Relaxed crystal structures

SiS2 (P-3m1), relaxed in optB86b-vdW:
{"group": "P-3m1", "cell": {"a": 3.292, "c": 5.839}, "sites": [["Si", "1a", 0, 0, 0], ["S", "2d", "1/3", "2/3", 0.2274]]}
